Relaxed point defects in CuBiTe24Ag5V5Cs12 (P1)

Each is one defect in a periodic cell, named by the atoms that it adds and removes. Nearby atoms may have rearranged, and its site needn't be the most stable one. Unless it was free, the lattice is the bulk crystal's, which may come from another functional.

One Ag vacancy (Ag9Bi2Cs24Cu2Te48V10, net moment 1 μB), relaxed in r2SCAN+rVV10:
95
Lattice="-12.6584 -0.0053 0.1737 -28.298 -0.1714 -12.7535 3.149 -22.4968 -0.3151" pbc="T T T"
Bi -28.102 -22.398 -12.764
V -28.229 -7.663 -12.758
Bi -34.482 -22.412 -12.651
V -34.554 -7.676 -12.674
Ag -31.384 -7.615 -12.706
Ag -37.716 -7.622 -12.611
Te -26.388 -16.744 -11.565
Te -32.73 -16.776 -11.496
Te -23.642 -13.76 -11.5
Te -29.978 -13.79 -11.394
Cs -29.611 -18.802 -11.257
Cs -23.308 -18.834 -11.251
Te -29.609 -9.176 -11.282
Te -35.936 -9.188 -11.2
Te -26.854 -6.206 -11.221
Te -26.772 -1.989 -11.163
Cs -26.616 -11.438 -11.103
Te -33.18 -6.212 -11.137
Cs -32.926 -11.429 -11.019
Te -33.151 -1.839 -10.967
Cs -29.964 -3.984 -10.865
Te -25.185 -22.301 -10.762
Cs -36.26 -4.022 -10.781
Te -31.504 -22.09 -10.573
Cs -19.171 -15.016 -8.355
Cs -15.854 -22.522 -8.278
Cs -25.406 -14.993 -8.254
Cs -22.267 -22.525 -8.18
Te -19.112 -19.975 -8.14
Te -16.113 -17.134 -8.143
Cs -22.262 -7.502 -8.058
Te -25.283 -20.089 -8.043
Te -22.37 -17.235 -7.955
Te -15.74 -12.678 -8.036
Te -22.069 -12.641 -7.958
Cs -28.583 -7.491 -7.96
Te -19.278 -9.714 -7.888
Te -25.612 -9.741 -7.795
Te -18.901 -5.214 -7.715
Te -25.226 -5.229 -7.643
Te -22.41 -2.338 -7.624
Te -28.717 -2.367 -7.534
V -17.472 -18.718 -6.727
Ag -14.35 -18.628 -6.64
V -23.861 -18.617 -6.547
Ag -17.498 -11.256 -6.465
V -14.335 -11.254 -6.497
V -20.658 -11.234 -6.417
Ag -23.84 -11.272 -6.346
V -17.458 -3.801 -6.201
Ag -14.287 -3.817 -6.181
V -23.788 -3.814 -6.128
Ag -20.612 -3.77 -6.1
Te -9.649 -19.968 -5.343
Te -19.087 -17.514 -5.31
Te -16.087 -20.205 -5.215
Te -12.584 -17.145 -5.166
Te -12.952 -12.785 -5.05
Te -19.259 -12.763 -4.977
Cs -9.58 -14.978 -4.903
Te -15.711 -9.829 -4.93
Cs -19.077 -22.404 -4.765
Cs -12.619 -22.382 -4.849
Cs -16.016 -15.027 -4.815
Te -22.039 -9.824 -4.845
Te -12.473 -2.315 -4.761
Te -22.387 -5.346 -4.695
Te -16.078 -5.334 -4.744
Te -18.788 -2.27 -4.685
Cs -12.739 -7.553 -4.624
Cs -19.059 -7.564 -4.54
Cs -4.807 -18.638 -2.167
Cs -11.098 -18.655 -2.048
Te -1.579 -20.811 -1.857
Te -7.916 -20.841 -1.763
Te -1.723 -16.406 -1.777
Cs -7.832 -11.241 -1.783
Te -8.041 -16.416 -1.684
Cs -14.157 -11.254 -1.691
Cs -4.576 -3.717 -1.666
Te -4.504 -13.485 -1.607
Cs -10.858 -3.757 -1.614
Te -10.83 -13.495 -1.53
Te -4.858 -8.931 -1.457
Te -11.194 -8.927 -1.369
Te -7.633 -5.992 -1.386
Te -13.963 -5.974 -1.29
Te -14.133 -1.427 -1.258
Te -7.778 -1.359 -1.321
V -3.087 -15.02 -0.193
Ag 0.095 -15.032 -0.214
V -9.405 -15.015 -0.111
Ag -6.233 -15.034 -0.122
Cu -12.18 -0.191 -0.084
Cu -5.817 -0.127 -0.139
